Relaxed surfaces of Ti8B14CdSb (Pmn21)

Miller indices refer to the conventional cell with roughly a = 3.0 Å, b = 30.0 Å, c = 5.3 Å. A slab's termination, or an adsorbate's site, needn't be the most stable one. Unless it was free, the lattice is the bulk crystal's, which may come from another functional.

A (010) slab (28 B, 2 Cd, 2 Sb and 16 Ti atoms), relaxed in r2SCAN:
48
Lattice="3.0451 0 0 0 5.2745 0 0 0 41.7847" pbc="T T F"
Sb 1.523 0.858 7.298
Cd 0 3.488 7.426
Ti 0 0.014 9.707
Ti 1.523 2.625 9.719
B 1.523 0.878 11.249
B 0 1.759 11.236
B 0 3.52 11.241
B 1.523 4.397 11.232
Ti 0 0.002 12.85
Ti 1.523 2.639 12.851
B 1.523 0.882 14.465
B 0 1.761 14.463
B 0 3.519 14.465
B 1.523 4.398 14.463
Ti 0 0.003 16.076
Ti 1.523 2.64 16.076
B 1.523 0.882 17.679
B 0 1.761 17.678
B 0 3.519 17.679
B 1.523 4.398 17.679
Ti 0 0.003 19.283
Ti 1.523 2.64 19.284
B 1.523 0.882 20.892
B 0 1.762 20.893
B 0 3.519 20.892
B 1.523 4.399 20.892
Ti 0 0.003 22.501
Ti 1.523 2.64 22.501
B 1.523 0.882 24.106
B 0 1.761 24.106
B 0 3.519 24.106
B 1.523 4.399 24.106
Ti 0 0.003 25.709
Ti 1.523 2.64 25.708
B 1.523 0.881 27.32
B 0 1.76 27.322
B 0 3.519 27.32
B 1.523 4.398 27.321
Ti 0 0.002 28.933
Ti 1.523 2.639 28.934
B 1.523 0.883 30.544
B 0 3.515 30.535
B 1.523 4.396 30.549
B 0 1.76 30.552
Ti 1.523 2.651 32.078
Ti 0 5.262 32.066
Cd 1.523 0.85 34.359
Sb 0 3.495 34.487

A (151) slab (140 B, 10 Cd, 10 Sb and 80 Ti atoms), relaxed in r2SCAN with the first 158 atoms held:
240
Lattice="6.0904 0 0 1.5222 32.7191 0 0 0 30.9353" pbc="T T F"
B 3.044 1.417 11.695
B 6.089 1.417 11.695
Ti 1.522 25.359 11.672
Ti 4.565 25.358 11.67
B 3.042 23.518 11.82
B 6.089 23.524 11.824
B 1.521 8.363 11.871
B 4.566 8.364 11.872
Ti 3.044 32.309 11.851
Ti 6.089 32.309 11.851
Ti 3.044 6.534 12.027
Ti 6.089 6.534 12.027
B 1.521 30.486 12.008
B 4.567 30.486 12.008
B 1.522 4.713 12.186
B 4.567 4.714 12.186
Ti 1.511 13.434 12.177
Ti 4.572 13.42 12.181
Sb 3.072 15.849 12.304
Cd 6.095 15.935 12.328
B 3.042 11.682 12.371
B 6.089 11.675 12.37
B 1.52 23.182 12.633
B 4.566 23.18 12.633
Ti 3.049 21.422 12.823
Ti 6.079 21.416 12.811
B 3.044 30.132 12.813
B 6.089 30.132 12.813
B 3.044 4.358 12.99
B 6.089 4.359 12.99
Ti 1.521 28.311 12.972
Ti 4.566 28.312 12.972
Ti 1.522 2.536 13.148
Ti 4.567 2.536 13.148
B 3.044 26.48 13.126
B 6.089 26.479 13.125
B 1.52 11.31 13.168
B 4.566 11.311 13.17
B 3.044 0.709 13.304
B 6.09 0.709 13.304
Ti 3.043 9.487 13.326
Ti 6.09 9.486 13.327
B 1.521 7.657 13.482
B 4.566 7.658 13.482
Cd 3.05 18.553 13.481
Sb 6.117 18.629 13.528
B 1.521 26.128 13.931
B 4.566 26.127 13.931
B 1.522 0.354 14.108
B 4.567 0.355 14.108
Ti 3.042 24.296 14.084
Ti 6.09 24.296 14.086
B 1.519 22.455 14.234
B 4.567 22.461 14.238
B 3.044 7.301 14.285
B 6.089 7.3 14.285
Ti 1.521 31.246 14.264
Ti 4.567 31.246 14.264
Ti 1.521 5.471 14.44
Ti 4.567 5.471 14.44
B 3.044 29.423 14.422
B 6.089 29.423 14.422
B 3.044 3.651 14.599
B 6.09 3.651 14.599
Ti 3.049 12.358 14.594
Ti 6.079 12.371 14.591
Sb 1.549 14.786 14.718
Cd 4.573 14.873 14.742
B 1.52 10.619 14.785
B 4.567 10.612 14.783
B 3.043 22.117 15.046
B 6.088 22.119 15.046
Ti 1.527 20.359 15.236
Ti 4.557 20.353 15.224
B 1.521 29.07 15.227
B 4.566 29.07 15.227
B 1.521 3.296 15.403
B 4.567 3.296 15.403
Ti 3.044 27.249 15.385
Ti 6.089 27.249 15.385
B 1.521 25.417 15.539
B 4.566 25.416 15.539
Ti 3.044 1.473 15.561
Ti 6.09 1.473 15.561
B 3.044 10.248 15.583
B 6.088 10.247 15.582
Ti 1.52 8.425 15.74
Ti 4.568 8.423 15.741
B 3.044 32.365 15.717
B 6.089 32.365 15.717
B 3.044 6.595 15.895
B 6.089 6.594 15.895
Cd 1.528 17.49 15.894
Sb 4.594 17.566 15.942
B 3.044 25.065 16.344
B 6.089 25.065 16.345
Ti 1.52 23.233 16.498
Ti 4.567 23.233 16.499
B 1.521 32.011 16.522
B 4.567 32.011 16.522
B 6.087 21.393 16.647
B 1.521 6.238 16.699
B 4.567 6.237 16.699
B 3.044 21.399 16.651
Ti 3.044 30.184 16.678
Ti 6.089 30.184 16.678
B 1.522 28.36 16.835
B 4.567 28.36 16.835
Ti 3.044 4.408 16.854
Ti 6.089 4.408 16.854
B 1.522 2.588 17.013
B 4.567 2.588 17.013
Ti 1.527 11.295 17.008
Ti 4.557 11.308 17.004
Sb 6.117 13.724 17.131
B 3.044 9.55 17.197
B 6.087 9.556 17.198
Cd 3.05 13.81 17.156
B 1.521 21.054 17.46
B 4.565 21.056 17.46
Ti 3.034 19.291 17.638
B 3.044 28.007 17.64
B 6.089 28.007 17.64
Ti 6.094 19.297 17.65
B 3.044 2.233 17.817
B 6.089 2.233 17.817
Ti 1.521 26.186 17.799
Ti 4.567 26.186 17.799
Ti 1.522 0.41 17.975
Ti 4.567 0.41 17.975
B 1.521 9.186 17.997
B 4.565 9.185 17.995
B 3.044 24.354 17.952
B 6.089 24.354 17.953
B 1.521 31.302 18.131
B 4.567 31.302 18.131
Ti 3.045 7.361 18.154
Ti 6.088 7.362 18.153
B 1.521 5.532 18.309
B 4.567 5.531 18.309
Cd 6.096 16.427 18.308
Sb 3.072 16.503 18.355
B 1.521 24.002 18.758
B 4.566 24.002 18.758
Ti 3.045 22.17 18.913
Ti 6.088 22.17 18.911
B 3.044 30.948 18.935
B 6.089 30.948 18.935
B 3.044 5.175 19.112
B 6.089 5.175 19.112
B 1.522 20.336 19.065
B 4.565 20.33 19.061
Ti 1.522 29.121 19.091
Ti 4.567 29.121 19.091
B 3.044 27.297 19.249
B 6.089 27.297 19.249
Ti 1.522 3.345 19.267
Ti 4.567 3.345 19.267
Cd 3.076 18.034 6.932
Sb 6.136 17.897 6.952
Ti 1.538 15.446 7.315
Ti 4.566 15.432 7.256
B 3.047 13.884 7.616
B 6.092 13.921 7.634
B 1.524 13.392 8.259
B 4.565 13.415 8.278
Cd 6.132 21.079 8.282
Sb 3.121 21.22 8.36
Ti 3.045 11.566 8.555
Ti 6.093 11.559 8.558
B 1.521 9.879 8.742
B 4.567 9.88 8.737
B 3.044 9.399 9.364
B 6.088 9.4 9.364
Ti 1.523 7.564 9.667
Ti 4.565 7.564 9.667
Sb 4.604 16.971 9.671
Cd 1.522 17.147 9.674
B 3.044 5.875 9.844
B 6.089 5.877 9.845
Ti 3.017 14.531 9.773
Ti 6.112 14.494 9.786
B 1.523 12.737 9.936
B 4.566 12.748 9.94
Ti 1.513 22.546 10.4
Ti 4.579 22.531 10.42
B 1.521 5.395 10.482
B 4.567 5.395 10.482
B 3.042 12.37 10.745
B 6.09 12.364 10.744
Ti 3.044 3.559 10.793
Ti 6.089 3.559 10.793
Cd 4.558 19.69 10.808
Sb 1.554 19.817 10.942
B 1.522 1.881 10.995
B 4.567 1.881 10.995
Ti 1.524 10.549 10.953
Ti 4.564 10.549 10.951
B 3.044 8.709 11.05
B 6.089 8.707 11.05
B 3.044 1.545 19.531
B 6.09 1.546 19.531
B 3.044 19.973 19.87
B 6.09 19.971 19.878
Ti 1.533 18.231 19.955
Ti 4.561 18.217 19.987
B 1.521 26.977 20.065
B 4.567 26.976 20.065
B 1.522 1.06 20.161
B 4.567 1.061 20.161
Ti 3.044 25.155 20.169
Ti 6.089 25.155 20.17
Ti 1.522 32.095 20.329
Ti 4.566 32.095 20.328
B 1.522 23.334 20.377
B 4.566 23.335 20.379
B 3.044 30.279 20.641
B 6.089 30.279 20.641
B 3.044 23.003 21.205
B 6.09 23.003 21.199
Ti 1.52 21.152 21.298
Ti 4.57 21.156 21.297
B 1.521 29.806 21.278
B 4.567 29.806 21.278
Ti 3.044 28.127 21.447
Ti 6.089 28.128 21.448
B 3.046 19.198 21.493
B 6.095 19.196 21.506
B 1.521 26.326 21.744
B 4.567 26.326 21.743
B 1.527 19.054 22.004
B 4.569 19.063 22.007
B 3.044 25.871 22.37
B 6.089 25.87 22.371
Ti 1.523 24.228 22.562
Ti 4.565 24.226 22.563
B 3.044 22.34 22.897
B 6.09 22.34 22.887
B 1.52 22.078 23.335
B 4.568 22.073 23.334

A (100) slab (112 B, 8 Cd, 8 Sb and 64 Ti atoms), relaxed in r2SCAN:
192
Lattice="5.2745 0 0 0 29.9445 0 0 0 25.3579" pbc="T T F"
Sb 3.542 13.276 6.924
Cd 3.611 16.324 7.046
Ti 5.242 10.891 7.176
Ti 5.263 7.93 7.341
B 1.753 9.543 7.303
B 3.481 9.53 7.329
Ti 5.267 19.035 7.268
Ti 5.271 1.579 7.362
B 1.789 3.182 7.399
B 3.476 3.181 7.402
Ti 5.267 4.788 7.351
B 1.778 6.368 7.383
B 3.477 6.376 7.383
B 1.77 20.342 7.403
B 3.499 20.356 7.397
Ti 5.26 21.98 7.414
B 1.787 23.512 7.445
B 3.485 23.521 7.444
Ti 5.27 25.109 7.399
B 1.791 26.709 7.432
B 3.477 26.708 7.432
Ti 5.271 28.314 7.378
B 1.79 29.917 7.414
B 3.477 29.918 7.415
Cd 0.888 13.552 8.307
Sb 0.95 16.601 8.307
Ti 2.589 11.099 8.693
Ti 2.629 7.987 8.83
B 0.862 9.568 8.8
B 4.382 9.598 8.816
Ti 2.668 18.801 8.792
Ti 2.634 1.585 8.874
B 0.87 3.187 8.856
B 4.396 3.185 8.857
Ti 2.632 4.793 8.864
B 0.868 6.378 8.852
B 4.393 6.38 8.853
B 0.881 20.335 8.902
B 4.402 20.328 8.9
Ti 2.639 21.915 8.913
B 0.873 23.527 8.914
B 4.396 23.53 8.916
Ti 2.635 25.113 8.912
B 0.871 26.722 8.888
B 4.397 26.722 8.889
Ti 2.634 28.322 8.89
B 0.871 29.926 8.869
B 4.396 29.926 8.869
Sb 3.601 13.46 10.049
B 3.514 9.647 10.337
B 1.754 9.655 10.331
Ti 0.025 11.167 10.297
Cd 3.519 16.379 10.266
Ti 5.271 1.59 10.408
B 1.75 3.198 10.389
B 3.516 3.197 10.389
Ti 5.27 4.805 10.4
B 1.751 6.411 10.379
B 3.514 6.408 10.379
Ti 5.268 8.03 10.385
Ti 5.268 18.74 10.4
B 1.762 20.242 10.425
B 3.524 20.27 10.426
B 1.754 23.509 10.441
B 3.517 23.512 10.441
Ti 5.272 25.117 10.447
B 1.752 26.725 10.42
B 3.516 26.724 10.42
Ti 5.272 28.332 10.424
B 1.751 29.933 10.402
B 3.516 29.933 10.402
Ti 0.001 21.891 10.464
Ti 2.62 11.218 11.833
Cd 0.905 13.604 11.755
Ti 2.634 1.599 11.926
B 0.877 3.206 11.905
B 4.389 3.207 11.905
Ti 2.634 4.817 11.912
B 0.878 6.425 11.892
B 4.39 6.429 11.892
Ti 2.637 8.057 11.893
B 0.883 9.674 11.864
B 4.394 9.701 11.868
Sb 0.894 16.512 11.925
B 0.878 26.731 11.937
B 4.39 26.73 11.937
Ti 2.633 28.338 11.941
B 0.878 29.941 11.92
B 4.39 29.941 11.92
Ti 2.66 18.714 11.966
B 4.401 20.244 11.96
B 0.884 20.253 11.96
Ti 2.638 21.877 11.969
B 0.879 23.511 11.955
B 4.391 23.509 11.955
Ti 2.634 25.121 11.958
B 1.752 0.004 13.438
B 3.515 0.004 13.438
Ti 5.27 1.606 13.417
B 1.753 3.214 13.421
B 3.515 3.213 13.421
Ti 5.271 4.824 13.4
B 1.753 6.435 13.403
B 3.516 6.434 13.403
Ti 0.001 8.067 13.389
B 1.763 9.7 13.398
B 3.521 9.692 13.398
Ti 0.023 11.23 13.392
Sb 3.531 13.432 13.433
Ti 5.271 25.128 13.446
Ti 5.271 28.345 13.432
Ti 5.257 18.726 13.525
B 1.757 20.243 13.49
B 3.52 20.271 13.494
Ti 0 21.887 13.465
B 1.753 23.516 13.466
B 3.515 23.519 13.466
B 1.752 26.738 13.453
B 3.515 26.738 13.453
Cd 3.542 16.341 13.603
Ti 2.634 1.613 14.934
B 0.879 3.22 14.938
B 4.389 3.22 14.938
Ti 2.634 4.828 14.911
B 0.879 6.432 14.917
B 4.391 6.436 14.917
Ti 2.638 8.054 14.894
B 0.886 9.675 14.932
B 4.399 9.703 14.932
Ti 2.633 28.354 14.95
B 0.879 0.011 14.956
B 4.388 0.011 14.956
Ti 2.63 11.204 14.958
B 0.876 20.298 15.021
B 4.392 20.29 15.027
Ti 2.631 21.915 14.973
B 0.877 23.537 14.979
B 4.388 23.534 14.979
Ti 2.633 25.14 14.958
B 0.878 26.748 14.969
B 4.388 26.746 14.969
Cd 0.882 13.566 15.092
Ti 2.662 18.777 15.061
Sb 0.964 16.484 15.309
Ti 5.272 4.831 16.446
B 1.759 6.415 16.442
B 3.511 6.418 16.444
Ti 0.001 8.029 16.445
B 1.759 0.018 16.489
B 3.508 0.018 16.489
Ti 5.271 1.622 16.468
B 1.76 3.222 16.469
B 3.508 3.223 16.47
B 1.765 9.617 16.458
B 3.519 9.61 16.456
B 1.745 20.347 16.542
Ti 5.266 21.957 16.528
B 1.755 23.565 16.505
B 3.506 23.567 16.506
Ti 5.269 25.151 16.494
B 1.758 26.76 16.501
B 3.507 26.758 16.502
Ti 5.271 28.36 16.484
Ti 0.031 11.143 16.566
B 3.499 20.376 16.558
Ti 5.226 18.845 16.665
Sb 3.587 13.343 17.051
Cd 3.526 16.392 17.05
B 0.84 0.026 17.943
B 4.427 0.027 17.944
B 0.84 3.236 17.926
B 4.428 3.236 17.926
B 0.848 6.423 17.914
B 4.424 6.433 17.913
Ti 2.623 7.964 17.944
Ti 2.634 1.631 17.98
Ti 2.633 4.835 17.958
B 0.862 9.589 17.961
B 4.407 9.603 17.955
B 0.843 20.414 18.028
Ti 2.625 22.015 18.017
B 0.84 23.568 17.975
B 4.416 23.576 17.975
Ti 2.629 25.157 18.007
B 0.839 26.764 17.956
B 4.426 26.762 17.959
Ti 2.634 28.366 17.996
Ti 2.63 10.909 18.09
B 4.39 20.402 18.055
Ti 2.605 19.054 18.182
Cd 0.973 13.62 18.312
Sb 0.905 16.669 18.434

A (031) slab (84 B, 6 Cd, 6 Sb and 48 Ti atoms), relaxed in r2SCAN with the first 81 atoms held:
144
Lattice="3.0451 0 0 0 33.8682 0 0 0 31.3514" pbc="T T F"
Cd 0 11.155 12.038
B 0 18.755 11.991
Ti 1.523 20.597 12.013
B 0 22.434 12.035
B 0 29.761 12.141
Ti 1.523 31.594 12.167
B 0 33.423 12.194
B 0 6.903 12.286
Ti 1.523 8.656 12.363
B 1.523 22.843 12.814
Ti 0 24.681 12.837
B 1.523 26.508 12.865
Ti 0 1.793 13
B 1.523 3.629 13.024
Cd 1.523 14.915 13.034
B 1.523 33.835 12.971
Ti 1.523 17.806 13.474
B 0 19.587 13.538
B 0 26.918 13.643
Ti 1.523 28.748 13.67
B 0 30.582 13.696
B 0 4.042 13.8
Ti 1.523 5.878 13.823
B 0 7.709 13.85
B 1.523 19.98 14.324
Ti 0 21.827 14.343
Sb 1.523 12.32 14.434
B 1.523 23.666 14.367
B 1.523 0.787 14.526
B 1.523 30.993 14.473
Ti 0 32.826 14.498
B 1.523 8.13 14.623
Ti 0 9.889 14.675
B 0 24.074 15.146
Ti 1.523 25.913 15.169
B 0 27.74 15.197
B 0 1.199 15.303
Ti 1.523 3.025 15.332
Sb 0 16.238 15.346
B 0 4.862 15.355
Ti 0 19.056 15.816
B 1.523 20.818 15.872
B 1.523 28.151 15.975
Ti 0 29.981 16.002
B 1.523 31.814 16.027
B 1.523 5.275 16.131
Ti 0 7.111 16.157
B 1.523 8.939 16.182
Cd 0 13.619 16.702
B 0 21.22 16.655
Ti 1.523 23.061 16.677
B 0 24.899 16.699
Ti 1.523 0.19 16.83
B 0 32.225 16.805
B 0 2.019 16.858
B 0 9.367 16.95
Ti 1.523 11.12 17.027
B 1.523 25.307 17.477
Ti 0 27.145 17.5
B 1.523 28.973 17.529
B 1.523 2.431 17.635
Ti 0 4.258 17.663
B 1.523 6.093 17.687
Cd 1.523 17.38 17.697
Ti 1.523 20.271 18.137
B 0 22.051 18.202
B 0 29.383 18.307
Ti 1.523 31.213 18.334
B 0 33.046 18.359
B 0 6.506 18.464
Ti 1.523 8.342 18.486
B 0 10.173 18.514
B 1.523 22.445 18.988
Ti 0 24.291 19.007
B 1.523 26.13 19.031
Sb 1.523 14.784 19.097
B 1.523 33.457 19.137
Ti 0 1.422 19.162
B 1.523 3.252 19.189
B 1.523 10.594 19.287
Ti 0 12.354 19.338
Ti 1.523 18.321 7.46
B 0 19.967 7.463
B 1.523 20.467 8.068
Ti 0 22.299 8.239
B 1.523 23.98 8.295
B 0 17.199 8.83
Ti 1.523 15.479 8.855
B 0 24.506 8.884
Ti 1.523 26.347 9.07
B 0 28.039 9.121
B 1.523 17.601 9.632
Ti 0 19.404 9.722
B 1.523 21.258 9.692
B 1.523 28.561 9.708
Ti 0 30.406 9.89
B 1.523 32.104 9.939
Sb 0 13.647 10.311
B 0 21.65 10.478
B 0 25.307 10.516
B 0 32.628 10.537
Ti 1.523 23.476 10.55
Ti 1.523 0.608 10.723
B 0 2.31 10.772
Ti 0 16.583 11.078
B 1.523 18.36 11.221
B 1.523 25.711 11.303
B 1.523 29.365 11.344
B 1.523 2.835 11.368
Ti 0 27.531 11.377
Ti 0 4.683 11.563
B 1.523 6.415 11.626
B 0 26.625 19.711
Ti 1.523 28.32 19.772
B 0 3.651 19.986
Ti 1.523 5.483 19.955
B 0 7.309 20.025
B 0 30.181 19.962
Sb 0 18.711 20.102
Ti 0 21.447 20.535
B 1.523 23.273 20.623
B 1.523 30.711 20.557
Ti 0 32.409 20.609
B 1.523 0.387 20.796
B 1.523 7.717 20.812
Ti 0 9.563 20.778
B 1.523 11.393 20.857
B 0 23.543 21.08
B 0 0.912 21.392
Ti 1.523 2.611 21.441
B 0 4.463 21.614
B 0 11.824 21.635
Ti 1.523 13.597 21.684
Cd 0 16.205 21.658
B 1.523 4.99 22.202
Ti 0 6.675 22.265
B 1.523 8.524 22.449
Cd 1.523 19.945 22.793
B 0 9.047 23.036
Ti 1.523 10.744 23.094
B 0 12.575 23.27
B 1.523 13.11 23.876
Ti 0 14.677 24.098
Sb 1.523 17.164 24.266

A (141) slab (140 B, 10 Cd, 10 Sb and 80 Ti atoms), relaxed in r2SCAN with the first 144 atoms held:
240
Lattice="6.0904 0 0 -0.0003 31.7482 0 0 0 30.465" pbc="T T F"
B 1.521 7.526 11.634
B 4.566 7.527 11.634
Ti 1.522 2.394 11.691
Ti 4.567 2.394 11.691
B 1.521 29.009 11.746
B 4.566 29.009 11.746
B 3.044 0.584 11.985
B 6.09 0.584 11.985
Ti 3.044 27.206 12.043
Ti 6.089 27.206 12.043
B 3.043 22.063 12.095
B 6.088 22.065 12.095
Sb 1.549 14.729 12.325
Cd 4.573 14.817 12.342
B 1.521 25.391 12.336
B 4.566 25.39 12.335
Ti 3.049 12.298 12.387
Ti 6.079 12.311 12.382
Ti 1.527 20.325 12.418
Ti 4.557 20.318 12.407
B 3.044 7.232 12.463
B 6.089 7.231 12.462
B 1.52 10.579 12.709
B 4.567 10.572 12.707
B 1.522 0.292 12.814
B 4.567 0.292 12.814
Ti 1.521 5.419 12.756
Ti 4.567 5.419 12.756
B 3.044 3.616 13.053
B 6.09 3.616 13.053
Ti 3.044 30.23 13.109
Ti 6.089 30.23 13.108
B 3.044 25.101 13.165
B 6.089 25.101 13.166
Cd 1.528 17.514 13.293
Sb 4.594 17.593 13.334
B 1.522 28.424 13.404
B 4.567 28.424 13.404
B 3.044 10.27 13.533
B 6.088 10.268 13.531
Ti 1.52 23.286 13.457
Ti 4.567 23.286 13.459
B 6.087 21.463 13.747
Ti 1.52 8.463 13.828
Ti 4.568 8.462 13.829
B 3.044 21.469 13.75
B 1.521 3.323 13.882
B 4.567 3.323 13.882
B 6.089 6.649 14.122
B 3.044 6.65 14.122
Ti 3.044 1.518 14.178
Ti 6.09 1.518 14.178
B 3.044 28.133 14.234
B 6.089 28.133 14.234
Ti 1.521 26.33 14.53
Ti 4.567 26.329 14.53
B 1.521 31.456 14.472
B 4.567 31.456 14.472
B 1.521 21.187 14.582
B 4.565 21.189 14.582
Sb 0.027 13.852 14.812
Cd 3.05 13.94 14.83
B 3.044 24.514 14.823
B 6.089 24.515 14.823
B 1.521 6.356 14.95
B 4.567 6.355 14.95
Ti 1.527 11.421 14.874
Ti 4.557 11.434 14.869
Ti 0.004 19.449 14.906
Ti 3.034 19.442 14.894
Ti 3.044 4.543 15.244
Ti 6.089 4.543 15.243
B 3.044 9.695 15.195
B 6.087 9.703 15.196
B 3.044 31.164 15.302
B 6.089 31.164 15.301
B 1.522 2.74 15.541
B 4.567 2.74 15.541
Ti 1.522 29.354 15.596
Ti 4.567 29.354 15.596
B 1.521 24.225 15.653
B 4.566 24.225 15.653
Cd 0.005 16.638 15.78
Sb 3.072 16.717 15.821
Ti 3.045 22.41 15.946
Ti 6.088 22.41 15.945
B 3.044 27.548 15.892
B 6.089 27.548 15.892
B 1.521 9.394 16.02
B 4.565 9.392 16.019
B 1.522 20.593 16.238
B 4.565 20.586 16.234
Ti 3.045 7.586 16.316
Ti 6.088 7.587 16.315
B 3.044 2.447 16.369
B 6.089 2.447 16.369
B 1.521 5.774 16.609
B 4.567 5.773 16.609
Ti 1.522 0.642 16.665
Ti 4.567 0.642 16.665
B 1.521 27.257 16.721
B 4.567 27.257 16.721
Ti 3.044 25.453 17.018
Ti 6.089 25.453 17.018
B 3.044 30.58 16.96
B 6.089 30.58 16.96
B 3.042 20.312 17.07
B 6.089 20.311 17.07
Sb 4.595 12.976 17.299
Cd 1.528 13.064 17.317
B 1.521 23.638 17.31
B 4.567 23.639 17.311
B 3.044 5.479 17.437
B 6.089 5.479 17.437
Ti 0.004 10.545 17.361
Ti 3.034 10.558 17.356
Ti 1.511 18.566 17.381
Ti 4.572 18.573 17.393
Ti 1.522 3.667 17.731
Ti 4.567 3.666 17.731
B 1.522 8.819 17.682
B 4.565 8.826 17.683
B 1.521 30.288 17.789
B 4.567 30.288 17.789
B 3.045 1.864 18.028
B 6.09 1.864 18.028
B 3.044 23.349 18.14
B 6.089 23.348 18.14
Ti 3.044 28.478 18.083
Ti 6.089 28.478 18.083
Sb 1.549 15.841 18.309
Cd 4.573 15.761 18.267
Ti 1.522 21.534 18.434
Ti 4.565 21.534 18.432
B 1.522 26.672 18.379
B 4.567 26.672 18.379
B 3.043 8.516 18.506
B 6.089 8.517 18.507
B 3.042 19.71 18.721
B 6.089 19.716 18.725
Ti 1.523 6.709 18.803
Ti 4.565 6.711 18.802
B 1.522 1.571 18.857
B 4.567 1.571 18.857
Sb 4.614 16.373 6.836
Cd 1.554 16.523 6.828
Ti 3.041 13.936 7.323
Ti 0.016 13.956 7.383
B 1.523 12.422 7.805
B 4.569 12.462 7.82
Cd 4.619 19.594 7.927
Sb 1.611 19.777 7.982
B 3.044 5.204 8.337
B 6.089 5.202 8.336
B 0.001 11.98 8.482
B 3.042 12.008 8.502
B 1.521 5.017 8.805
B 4.567 5.017 8.804
Ti 1.522 10.183 8.918
Ti 4.57 10.177 8.922
B 3.044 8.507 9.225
B 6.089 8.509 9.233
Ti 3.044 3.121 9.268
Ti 6.089 3.121 9.267
B 1.522 1.481 9.577
B 4.567 1.482 9.577
Sb 3.079 15.646 9.62
Cd 6.084 15.818 9.607
B 1.522 8.129 9.928
B 4.565 8.128 9.926
Ti 1.493 13.228 9.905
Ti 4.588 13.191 9.922
Ti 6.082 21.218 9.934
Ti 3.059 21.215 9.952
B 3.044 1.079 10.243
B 6.089 1.079 10.243
B 0 11.45 10.203
B 3.043 11.46 10.206
Ti 0.001 6.32 10.274
Ti 3.042 6.32 10.276
B 1.521 4.472 10.536
B 4.567 4.473 10.537
Cd 3.029 18.428 10.551
Sb 0.029 18.561 10.682
Ti 1.521 31.057 10.689
Ti 4.567 31.057 10.688
B 1.519 11.15 11.039
B 4.568 11.143 11.038
B 3.043 29.385 11.012
B 6.089 29.384 11.011
Ti 3.05 24.109 11.122
Ti 6.086 24.108 11.117
B 1.523 22.353 11.241
B 4.568 22.358 11.258
B 3.044 4.183 11.381
B 6.089 4.182 11.381
Ti 0.001 9.348 11.388
Ti 3.041 9.349 11.386
Ti 3.044 31.509 19.082
Ti 6.089 31.509 19.082
B 3.044 4.944 19.192
B 6.089 4.943 19.192
B 3.044 26.415 19.216
B 6.089 26.416 19.216
Ti 1.521 24.609 19.462
Ti 4.567 24.608 19.463
B 1.522 29.757 19.532
B 4.567 29.757 19.531
B 1.522 19.416 19.555
B 4.567 19.414 19.564
Ti 0.011 17.685 19.773
Ti 3.038 17.673 19.806
B 3.043 22.809 19.807
B 6.09 22.808 19.805
B 1.522 4.522 19.866
B 4.567 4.521 19.866
Ti 3.044 2.889 20.08
Ti 6.089 2.889 20.079
B 3.044 29.351 20.208
B 6.089 29.351 20.207
Ti 1.522 27.67 20.505
Ti 4.567 27.67 20.505
B 4.567 22.54 20.65
B 1.521 22.54 20.655
Ti 3.048 20.706 20.889
Ti 6.087 20.702 20.89
B 3.045 25.901 20.942
B 6.089 25.901 20.942
B 1.524 18.768 21.233
B 4.573 18.768 21.247
B 1.522 25.493 21.601
B 4.567 25.492 21.601
B 0.005 18.664 21.753
B 3.046 18.673 21.755
Ti 0.001 23.867 21.915
Ti 3.042 23.865 21.917
B 1.521 22.01 22.393
B 4.567 22.01 22.383
B 3.046 21.778 22.849
B 6.088 21.783 22.85
